Relaxed structures from a DFT study of C at the coincidence interface of Ir(111) with N-terminated wurtzite AlN(000-1)

They can include metastable forms and reference structures, such as a clean host or a free molecule. Learned potentials proposed many of the starting structures, and made any amorphous part.

A slab (Al36CIr69N36, net moment 3.8 μB), relaxed in r2SCAN with the first 30 atoms held:
142
Lattice="8.1561 4.7089 0 -8.1561 4.7089 0 0 0 34.36" pbc="T T F"
N -0.908 1.564 13.789
N -3.626 3.134 13.798
N 1.811 3.134 13.798
N -3.626 6.273 13.789
N 1.811 6.273 13.789
N -0.908 7.843 13.798
N -6.345 4.703 13.885
N -0.908 4.703 13.885
N 4.53 4.703 13.885
Al -2.703 1.592 14.441
Al 2.735 1.592 14.441
Al 0.014 3.104 14.441
Al -2.753 4.704 14.441
Al 2.684 4.704 14.441
Al 8.121 4.704 14.441
Al 0.016 6.301 14.441
Al -2.704 7.813 14.441
Al 2.733 7.813 14.441
Ir -2.273 2.333 16.893
Ir 3.165 2.333 16.893
Ir 0.44 2.362 16.893
Ir -6.345 4.703 16.882
Ir -3.609 4.707 16.893
Ir -0.908 4.703 16.882
Ir 1.828 4.707 16.893
Ir 4.53 4.703 16.882
Ir 7.265 4.707 16.893
Ir 0.446 7.042 16.893
Ir -2.278 7.071 16.893
Ir 3.159 7.071 16.893
C 0.001 3.137 5.057
N -0.001 3.135 6.255
N -2.733 4.699 6.583
N 2.714 4.72 6.585
N -5.438 6.266 6.555
N 0.008 6.283 6.554
N 5.427 6.282 6.555
N 0.009 9.41 6.584
N -2.721 7.845 6.659
N 2.717 7.845 6.653
Al -1.016 1.402 7.014
Al -3.584 3.124 6.963
Al 2.007 3.126 7.013
Al -6.356 4.749 6.956
Al 4.51 4.762 6.955
Al -0.999 4.883 7.005
Al -3.665 6.231 6.962
Al 1.777 6.246 6.964
Al -0.85 7.835 6.961
N -0.892 1.589 8.897
N -3.64 3.137 8.926
N 1.782 3.137 8.896
N -6.341 4.692 8.914
N -0.895 4.679 8.885
N 4.533 4.692 8.914
N -3.618 6.283 8.927
N 1.819 6.284 8.927
N -0.92 7.847 8.925
Al -2.721 4.7 9.426
Al 2.721 4.711 9.427
Al -5.441 6.264 9.419
Al 0.001 6.274 9.419
Al 5.427 6.274 9.419
Al 0.008 9.41 9.426
Al -0.004 3.139 9.476
Al 5.434 3.139 9.457
Al 2.715 7.848 9.457
N -5.446 6.27 11.35
N 5.434 6.267 11.35
N -5.443 3.142 11.374
N -0.005 3.142 11.373
N 5.432 3.142 11.373
N -8.151 4.707 11.353
N -2.708 4.703 11.354
N 2.724 4.7 11.354
N -0.008 6.264 11.35
Al -0.91 1.561 11.894
Al -3.624 3.134 11.892
Al 1.815 3.134 11.899
Al -6.347 4.707 11.918
Al -0.91 4.708 11.927
Al 4.529 4.705 11.917
Al -3.627 6.272 11.885
Al 1.809 6.272 11.887
Al -0.907 7.843 11.891
Ir -0.91 1.563 19.11
Ir 1.82 1.558 19.092
Ir -4.997 3.912 19.091
Ir -2.269 3.93 19.093
Ir 0.44 3.912 19.091
Ir 3.168 3.93 19.093
Ir 5.877 3.912 19.091
Ir -3.628 6.272 19.11
Ir -0.898 6.267 19.093
Ir 1.809 6.272 19.11
Ir 4.539 6.267 19.093
Ir 0.449 8.639 19.093
Ir 0.455 0.785 21.32
Ir -3.628 3.134 21.294
Ir -0.916 3.139 21.311
Ir 1.81 3.134 21.294
Ir 4.522 3.139 21.311
Ir -4.988 5.48 21.309
Ir -2.264 5.494 21.32
Ir 0.45 5.479 21.31
Ir 3.174 5.494 21.32
Ir 5.887 5.48 21.31
Ir -0.909 7.843 21.294
Ir 1.803 7.848 21.311
Ir -2.268 2.353 23.531
Ir 0.455 2.353 23.541
Ir 3.169 2.353 23.531
Ir -6.343 4.703 23.516
Ir -3.63 4.701 23.541
Ir -0.906 4.703 23.516
Ir 1.808 4.701 23.541
Ir 4.532 4.703 23.516
Ir 7.245 4.702 23.541
Ir -2.264 7.062 23.541
Ir 0.451 7.062 23.531
Ir 3.174 7.062 23.541
Ir -0.896 1.563 25.747
Ir -2.29 3.9 25.748
Ir 3.147 3.9 25.748
Ir -3.615 6.271 25.747
Ir 1.823 6.271 25.747
Ir 0.429 8.608 25.748
Ir 1.819 1.592 25.752
Ir -4.964 3.908 25.774
Ir 0.474 3.908 25.774
Ir 5.911 3.908 25.773
Ir -0.899 6.301 25.751
Ir 4.538 6.301 25.752
Ir 0.524 0.725 27.828
Ir -2.192 5.436 27.828
Ir 3.245 5.433 27.828
Ir -1.001 3.128 27.857
Ir 4.437 3.127 27.857
Ir -5.007 5.584 27.863
Ir 0.432 5.584 27.863
Ir 5.87 5.584 27.863
Ir 1.718 7.837 27.857

A slab (Al36CIr69N36, net moment 5.9 μB), relaxed in r2SCAN with the first 30 atoms held:
142
Lattice="8.1561 4.7089 0 -8.1561 4.7089 0 0 0 34.36" pbc="T T F"
N -0.908 1.564 13.789
N -3.626 3.134 13.798
N 1.811 3.134 13.798
N -3.626 6.273 13.789
N 1.811 6.273 13.789
N -0.908 7.843 13.798
N -6.345 4.703 13.885
N -0.908 4.703 13.885
N 4.53 4.703 13.885
Al -2.703 1.592 14.441
Al 2.735 1.592 14.441
Al 0.014 3.104 14.441
Al -2.753 4.704 14.441
Al 2.684 4.704 14.441
Al 8.121 4.704 14.441
Al 0.016 6.301 14.441
Al -2.704 7.813 14.441
Al 2.733 7.813 14.441
Ir -2.273 2.333 16.893
Ir 3.165 2.333 16.893
Ir 0.44 2.362 16.893
Ir -6.345 4.703 16.882
Ir -3.609 4.707 16.893
Ir -0.908 4.703 16.882
Ir 1.828 4.707 16.893
Ir 4.53 4.703 16.882
Ir 7.265 4.707 16.893
Ir 0.446 7.042 16.893
Ir -2.278 7.071 16.893
Ir 3.159 7.071 16.893
N -2.717 1.568 6.5
N -5.436 6.277 6.5
N 0.001 6.277 6.5
N 0.001 3.136 6.635
N -2.719 4.706 6.635
N 2.718 4.707 6.635
N -2.718 7.845 6.635
N 2.72 7.845 6.635
N 0 9.415 6.635
Al -0.979 1.567 6.965
Al -3.588 3.074 6.965
Al 1.85 3.074 6.965
Al -6.307 4.769 6.956
Al -0.869 4.769 6.956
Al 4.568 4.769 6.956
Al -3.697 6.276 6.965
Al 1.74 6.276 6.965
Al -0.869 7.783 6.965
N -0.892 1.565 8.91
N -3.634 3.148 8.908
N 1.804 3.148 8.908
N -6.352 4.691 8.896
N -0.915 4.691 8.896
N 4.522 4.691 8.896
N -3.61 6.274 8.91
N 1.827 6.274 8.91
N -0.915 7.857 8.908
Al -5.441 6.271 9.41
Al -0.004 6.271 9.41
Al 5.434 6.271 9.41
Al -0.003 3.139 9.451
Al 5.435 3.139 9.451
Al -2.715 4.704 9.451
Al 2.722 4.704 9.451
Al 2.716 7.848 9.451
Al 0.004 9.413 9.451
N -5.443 6.267 11.341
N -0.006 6.267 11.341
N 5.431 6.267 11.34
N -5.442 3.142 11.362
N -0.005 3.142 11.362
N 5.432 3.142 11.362
N -2.711 4.703 11.362
N 2.726 4.703 11.362
N 0.008 9.412 11.362
Al -0.91 1.565 11.893
Al -3.625 3.132 11.898
Al 1.813 3.132 11.898
Al -6.344 4.706 11.927
Al -0.906 4.706 11.927
Al 4.531 4.706 11.926
Al -3.628 6.274 11.893
Al 1.809 6.274 11.893
Al -0.906 7.841 11.898
Ir -0.908 1.562 19.108
Ir 1.822 1.554 19.094
Ir -4.997 3.909 19.087
Ir -2.27 3.929 19.088
Ir 0.439 3.911 19.093
Ir 3.17 3.932 19.095
Ir 5.881 3.915 19.093
Ir -3.628 6.275 19.109
Ir -0.9 6.264 19.094
Ir 1.808 6.269 19.104
Ir 4.539 6.267 19.095
Ir 0.449 8.636 19.097
Ir 0.457 0.784 21.312
Ir -3.62 3.129 21.302
Ir -0.92 3.141 21.305
Ir 1.811 3.131 21.286
Ir 4.515 3.137 21.318
Ir -4.973 5.472 21.317
Ir -2.262 5.486 21.312
Ir 0.455 5.478 21.319
Ir 3.18 5.503 21.319
Ir 5.891 5.48 21.319
Ir -0.912 7.842 21.295
Ir 1.809 7.846 21.298
Ir 0.438 2.356 23.519
Ir 3.184 2.362 23.515
Ir -6.351 4.696 23.507
Ir -0.907 4.703 23.52
Ir 1.81 4.708 23.539
Ir 4.534 4.709 23.522
Ir 7.248 4.705 23.547
Ir -2.264 7.058 23.53
Ir 0.451 7.066 23.534
Ir 3.175 7.068 23.53
Ir -2.269 2.355 23.569
Ir -3.626 4.703 23.552
Ir 1.84 1.58 25.614
Ir 0.457 3.882 25.734
Ir 3.154 3.917 25.746
Ir 5.901 3.896 25.738
Ir -0.92 6.298 25.712
Ir 1.843 6.264 25.738
Ir -0.906 1.571 25.767
Ir -4.991 3.933 25.799
Ir -2.277 3.9 25.82
Ir -3.652 6.235 25.787
Ir 4.526 6.326 25.799
Ir 0.443 8.628 25.752
Ir 0.383 5.545 27.818
Ir 3.195 5.484 27.846
Ir 4.606 3.065 27.876
Ir 5.781 5.363 27.861
Ir -2.12 5.587 27.851
Ir -5.389 5.923 27.924
Ir 1.714 7.744 27.877
Ir -0.449 3.035 27.993
Ir 0.121 0.298 28.089
C 1.06 1.929 28.434

A slab (Al36CIr68N36, net moment 5.9 μB), relaxed in r2SCAN with the first 30 atoms held:
141
Lattice="8.1561 4.7089 0 -8.1561 4.7089 0 0 0 34.36" pbc="T T F"
N -0.908 1.564 13.789
N -3.626 3.134 13.798
N 1.811 3.134 13.798
N -3.626 6.273 13.789
N 1.811 6.273 13.789
N -0.908 7.843 13.798
N -6.345 4.703 13.885
N -0.908 4.703 13.885
N 4.53 4.703 13.885
Al -2.703 1.592 14.441
Al 2.735 1.592 14.441
Al 0.014 3.104 14.441
Al -2.753 4.704 14.441
Al 2.684 4.704 14.441
Al 8.121 4.704 14.441
Al 0.016 6.301 14.441
Al -2.704 7.813 14.441
Al 2.733 7.813 14.441
Ir -2.273 2.333 16.893
Ir 3.165 2.333 16.893
Ir 0.44 2.362 16.893
Ir -6.345 4.703 16.882
Ir -3.609 4.707 16.893
Ir -0.908 4.703 16.882
Ir 1.828 4.707 16.893
Ir 4.53 4.703 16.882
Ir 7.265 4.707 16.893
Ir 0.446 7.042 16.893
Ir -2.278 7.071 16.893
Ir 3.159 7.071 16.893
N -2.717 1.568 6.5
N -5.436 6.277 6.499
N 0.002 6.277 6.5
N 0.001 3.136 6.635
N -2.719 4.707 6.635
N 2.718 4.707 6.635
N -2.718 7.845 6.635
N 2.72 7.845 6.635
N 0 9.415 6.634
Al -0.978 1.567 6.965
Al -3.588 3.074 6.964
Al 1.85 3.074 6.964
Al -6.307 4.77 6.956
Al -0.869 4.77 6.956
Al 4.568 4.769 6.956
Al -3.697 6.276 6.965
Al 1.74 6.276 6.965
Al -0.869 7.783 6.964
N -0.891 1.565 8.909
N -3.633 3.148 8.908
N 1.804 3.148 8.908
N -6.352 4.691 8.896
N -0.915 4.691 8.896
N 4.523 4.691 8.896
N -3.61 6.274 8.909
N 1.827 6.274 8.91
N -0.914 7.857 8.908
Al -5.441 6.271 9.41
Al -0.003 6.271 9.41
Al 5.434 6.271 9.41
Al -0.002 3.139 9.45
Al 5.435 3.139 9.45
Al -2.715 4.704 9.451
Al 2.722 4.704 9.451
Al 2.716 7.848 9.45
Al 0.004 9.413 9.451
N -5.443 6.267 11.34
N -0.006 6.266 11.341
N 5.431 6.267 11.341
N -5.442 3.143 11.361
N -0.005 3.142 11.362
N 5.433 3.142 11.362
N -8.148 4.703 11.362
N -2.711 4.703 11.362
N 2.727 4.703 11.362
Al -0.909 1.565 11.893
Al -3.625 3.132 11.898
Al 1.813 3.132 11.898
Al -6.343 4.706 11.927
Al -0.906 4.706 11.926
Al 4.531 4.706 11.926
Al -3.628 6.274 11.893
Al 1.809 6.274 11.893
Al -0.906 7.841 11.898
Ir -0.911 1.564 19.105
Ir 1.819 1.557 19.09
Ir -4.999 3.913 19.091
Ir -2.269 3.93 19.097
Ir 0.44 3.913 19.094
Ir 3.168 3.929 19.09
Ir 5.877 3.912 19.095
Ir -3.627 6.272 19.108
Ir -0.899 6.267 19.089
Ir 1.81 6.271 19.108
Ir 4.538 6.266 19.096
Ir 0.45 8.64 19.092
Ir 0.458 0.783 21.307
Ir -3.618 3.129 21.293
Ir -0.911 3.136 21.317
Ir 1.803 3.134 21.293
Ir 4.514 3.135 21.321
Ir -4.989 5.484 21.311
Ir -2.255 5.498 21.313
Ir 0.45 5.491 21.321
Ir 3.174 5.485 21.313
Ir 5.893 5.48 21.317
Ir -0.911 7.849 21.292
Ir 1.801 7.849 21.312
Ir -2.272 2.354 23.539
Ir 3.172 2.353 23.536
Ir -6.352 4.708 23.513
Ir -3.628 4.711 23.517
Ir -0.908 4.703 23.523
Ir 1.815 4.7 23.527
Ir 4.531 4.705 23.522
Ir -2.259 7.057 23.526
Ir 0.452 7.056 23.535
Ir 3.166 7.056 23.517
Ir 0.456 2.349 23.551
Ir 7.249 4.703 23.553
Ir -0.889 1.556 25.744
Ir -4.97 3.913 25.692
Ir -2.279 3.903 25.727
Ir -3.62 6.307 25.726
Ir 1.787 6.255 25.726
Ir 4.537 6.293 25.729
Ir 1.804 1.553 25.762
Ir 0.495 3.867 25.781
Ir 3.153 3.895 25.765
Ir 5.959 3.91 25.782
Ir -0.894 6.299 25.765
Ir 0.458 8.639 25.76
Ir 4.576 3.156 27.834
Ir -4.917 5.319 27.821
Ir 0.457 5.439 27.835
Ir -2.378 5.496 27.849
Ir 1.991 7.871 27.819
Ir -1.014 3.315 27.916
Ir 5.681 5.491 27.916
Ir 3.108 5.581 27.851
C -1.671 2.006 29.02

A slab (Al36CIr69N36, net moment 5.9 μB), relaxed in r2SCAN with the first 30 atoms held:
142
Lattice="8.1561 4.7089 0 -8.1561 4.7089 0 0 0 34.36" pbc="T T F"
N -0.908 1.564 13.789
N -3.626 3.134 13.798
N 1.811 3.134 13.798
N -3.626 6.273 13.789
N 1.811 6.273 13.789
N -0.908 7.843 13.798
N -6.345 4.703 13.885
N -0.908 4.703 13.885
N 4.53 4.703 13.885
Al -2.703 1.592 14.441
Al 2.735 1.592 14.441
Al 0.014 3.104 14.441
Al -2.753 4.704 14.441
Al 2.684 4.704 14.441
Al 8.121 4.704 14.441
Al 0.016 6.301 14.441
Al -2.704 7.813 14.441
Al 2.733 7.813 14.441
Ir -2.273 2.333 16.893
Ir 3.165 2.333 16.893
Ir 0.44 2.362 16.893
Ir -6.345 4.703 16.882
Ir -3.609 4.707 16.893
Ir -0.908 4.703 16.882
Ir 1.828 4.707 16.893
Ir 4.53 4.703 16.882
Ir 7.265 4.707 16.893
Ir 0.446 7.042 16.893
Ir -2.278 7.071 16.893
Ir 3.159 7.071 16.893
N -2.717 1.569 6.5
N -5.435 6.278 6.5
N 0.002 6.278 6.5
N 0.001 3.137 6.635
N -2.719 4.707 6.635
N 2.719 4.707 6.635
N -2.717 7.845 6.635
N 2.72 7.845 6.635
N 0 9.416 6.635
Al -0.978 1.568 6.965
Al -3.588 3.074 6.965
Al 1.85 3.074 6.965
Al -6.306 4.77 6.957
Al -0.869 4.77 6.957
Al 4.569 4.77 6.957
Al -3.697 6.277 6.965
Al 1.741 6.277 6.965
Al -0.869 7.783 6.964
N -0.891 1.566 8.91
N -3.633 3.149 8.908
N 1.804 3.149 8.908
N -6.352 4.691 8.897
N -0.915 4.691 8.897
N 4.523 4.691 8.896
N -3.61 6.275 8.91
N 1.827 6.275 8.91
N -0.914 7.858 8.908
Al -5.44 6.271 9.41
Al -0.003 6.271 9.41
Al 5.434 6.271 9.41
Al -0.002 3.139 9.451
Al 5.435 3.139 9.451
Al -2.715 4.704 9.451
Al 2.723 4.704 9.451
Al 2.716 7.848 9.451
Al 0.004 9.413 9.451
N -5.443 6.267 11.341
N -0.006 6.267 11.341
N 5.431 6.267 11.34
N -5.442 3.143 11.362
N -0.005 3.143 11.362
N 5.433 3.143 11.362
N -8.148 4.704 11.362
N -2.711 4.704 11.362
N 2.727 4.704 11.362
Al -0.909 1.565 11.893
Al -3.625 3.133 11.898
Al 1.813 3.133 11.898
Al -6.343 4.706 11.927
Al -0.906 4.706 11.927
Al 4.532 4.706 11.927
Al -3.628 6.274 11.893
Al 1.809 6.274 11.893
Al -0.906 7.842 11.898
Ir -0.91 1.565 19.108
Ir 1.82 1.559 19.093
Ir -4.998 3.913 19.092
Ir -2.269 3.932 19.091
Ir 0.44 3.913 19.09
Ir 3.168 3.931 19.094
Ir 5.877 3.914 19.091
Ir -3.628 6.274 19.109
Ir -0.899 6.268 19.091
Ir 1.809 6.274 19.108
Ir 4.538 6.268 19.093
Ir 0.449 8.641 19.094
Ir 0.459 0.793 21.316
Ir -3.629 3.135 21.293
Ir -0.916 3.142 21.311
Ir 1.812 3.135 21.293
Ir 4.529 3.139 21.316
Ir -4.982 5.477 21.316
Ir -2.261 5.494 21.311
Ir 0.45 5.482 21.311
Ir 3.171 5.489 21.316
Ir 5.885 5.49 21.315
Ir -0.909 7.847 21.293
Ir 1.796 7.848 21.316
Ir -2.267 2.357 23.54
Ir 0.452 2.355 23.542
Ir 3.166 2.357 23.531
Ir -6.346 4.707 23.513
Ir -3.626 4.706 23.541
Ir -0.908 4.707 23.532
Ir 1.807 4.707 23.541
Ir 4.529 4.707 23.514
Ir 7.247 4.703 23.531
Ir -2.264 7.06 23.541
Ir 0.45 7.062 23.541
Ir 3.176 7.064 23.532
Ir -0.908 1.572 25.747
Ir 1.813 1.604 25.742
Ir -4.956 3.905 25.745
Ir 3.139 3.903 25.742
Ir 5.921 3.908 25.742
Ir -3.624 6.276 25.748
Ir 1.809 6.277 25.747
Ir 4.529 6.313 25.744
Ir 0.419 8.615 25.743
Ir -2.263 3.926 25.756
Ir 0.447 3.927 25.759
Ir -0.907 6.272 25.758
Ir 0.548 0.823 27.826
Ir 4.612 3.203 27.826
Ir -4.999 5.395 27.827
Ir 3.186 5.386 27.825
Ir 5.793 5.534 27.828
Ir 1.727 7.917 27.826
Ir -0.905 2.92 27.996
Ir -2.454 5.602 27.996
Ir 0.648 5.609 27.999
C -0.902 4.71 28.679

A slab (Al36Ir69N36, net moment 5.9 μB), relaxed in r2SCAN with the first 30 atoms held:
141
Lattice="8.1561 4.7089 0 -8.1561 4.7089 0 0 0 34.36" pbc="T T F"
N -0.908 1.564 13.789
N -3.626 3.134 13.798
N 1.811 3.134 13.798
N -3.626 6.273 13.789
N 1.811 6.273 13.789
N -0.908 7.843 13.798
N -6.345 4.703 13.885
N -0.908 4.703 13.885
N 4.53 4.703 13.885
Al -2.703 1.592 14.441
Al 2.735 1.592 14.441
Al 0.014 3.104 14.441
Al -2.753 4.704 14.441
Al 2.684 4.704 14.441
Al 8.121 4.704 14.441
Al 0.016 6.301 14.441
Al -2.704 7.813 14.441
Al 2.733 7.813 14.441
Ir -2.273 2.333 16.893
Ir 3.165 2.333 16.893
Ir 0.44 2.362 16.893
Ir -6.345 4.703 16.882
Ir -3.609 4.707 16.893
Ir -0.908 4.703 16.882
Ir 1.828 4.707 16.893
Ir 4.53 4.703 16.882
Ir 7.265 4.707 16.893
Ir 0.446 7.042 16.893
Ir -2.278 7.071 16.893
Ir 3.159 7.071 16.893
N -2.717 1.568 6.5
N -5.436 6.277 6.5
N 0.001 6.277 6.5
N 0.001 3.136 6.635
N -2.719 4.706 6.635
N 2.718 4.706 6.635
N -2.718 7.845 6.635
N 2.72 7.845 6.635
N 0 9.415 6.635
Al -0.979 1.567 6.965
Al -3.588 3.073 6.965
Al 1.849 3.074 6.965
Al -6.307 4.769 6.956
Al -0.869 4.769 6.956
Al 4.568 4.769 6.956
Al -3.697 6.276 6.965
Al 1.74 6.276 6.966
Al -0.869 7.782 6.965
N -0.892 1.565 8.91
N -3.634 3.148 8.908
N 1.804 3.148 8.908
N -6.352 4.691 8.896
N -0.915 4.691 8.896
N 4.522 4.691 8.896
N -3.61 6.274 8.91
N 1.827 6.274 8.91
N -0.915 7.857 8.908
Al -5.441 6.27 9.41
Al -0.004 6.27 9.41
Al 5.434 6.27 9.41
Al -0.003 3.139 9.451
Al 5.435 3.139 9.451
Al -2.715 4.704 9.451
Al 2.722 4.704 9.451
Al 2.716 7.848 9.451
Al 0.003 9.413 9.451
N -5.444 6.266 11.341
N -0.006 6.267 11.341
N 5.431 6.266 11.341
N -5.442 3.142 11.362
N -0.005 3.142 11.362
N 5.432 3.142 11.362
N -2.711 4.703 11.362
N 2.726 4.703 11.362
N 0.008 9.412 11.362
Al -0.91 1.565 11.893
Al -3.625 3.132 11.898
Al 1.812 3.132 11.898
Al -6.343 4.706 11.927
Al -0.906 4.706 11.927
Al 4.531 4.706 11.927
Al -3.628 6.274 11.893
Al 1.809 6.274 11.893
Al -0.906 7.841 11.898
Ir -0.91 1.564 19.11
Ir 1.82 1.558 19.092
Ir -4.998 3.913 19.091
Ir -2.269 3.93 19.093
Ir 0.44 3.913 19.091
Ir 3.168 3.93 19.093
Ir 5.877 3.912 19.091
Ir -3.629 6.273 19.11
Ir -0.899 6.267 19.093
Ir 1.809 6.273 19.11
Ir 4.538 6.267 19.093
Ir 0.449 8.639 19.093
Ir 0.454 0.786 21.32
Ir -3.628 3.135 21.294
Ir -0.916 3.14 21.312
Ir 1.809 3.135 21.294
Ir 4.521 3.14 21.312
Ir -4.989 5.48 21.31
Ir -2.264 5.495 21.32
Ir 0.449 5.48 21.31
Ir 3.173 5.495 21.32
Ir 5.886 5.48 21.31
Ir -0.91 7.844 21.294
Ir 1.802 7.849 21.312
Ir -2.27 2.354 23.531
Ir 0.454 2.354 23.542
Ir 3.168 2.354 23.531
Ir -6.344 4.704 23.516
Ir -3.631 4.702 23.541
Ir -0.907 4.704 23.516
Ir 1.806 4.702 23.541
Ir 4.53 4.704 23.517
Ir 7.244 4.702 23.541
Ir -2.265 7.063 23.542
Ir 0.449 7.063 23.531
Ir 3.172 7.063 23.542
Ir -0.897 1.563 25.747
Ir -2.291 3.901 25.748
Ir 3.146 3.901 25.748
Ir -3.616 6.272 25.747
Ir 1.821 6.272 25.747
Ir 0.427 8.61 25.748
Ir 1.818 1.593 25.752
Ir -4.965 3.91 25.774
Ir 0.472 3.909 25.774
Ir 5.91 3.91 25.774
Ir -0.901 6.302 25.753
Ir 4.537 6.302 25.753
Ir 0.524 0.727 27.829
Ir -2.196 5.434 27.828
Ir 3.241 5.435 27.828
Ir -1.003 3.13 27.857
Ir 4.434 3.131 27.857
Ir -5.005 5.585 27.864
Ir 0.432 5.586 27.864
Ir 5.869 5.586 27.864
Ir 1.716 7.84 27.857
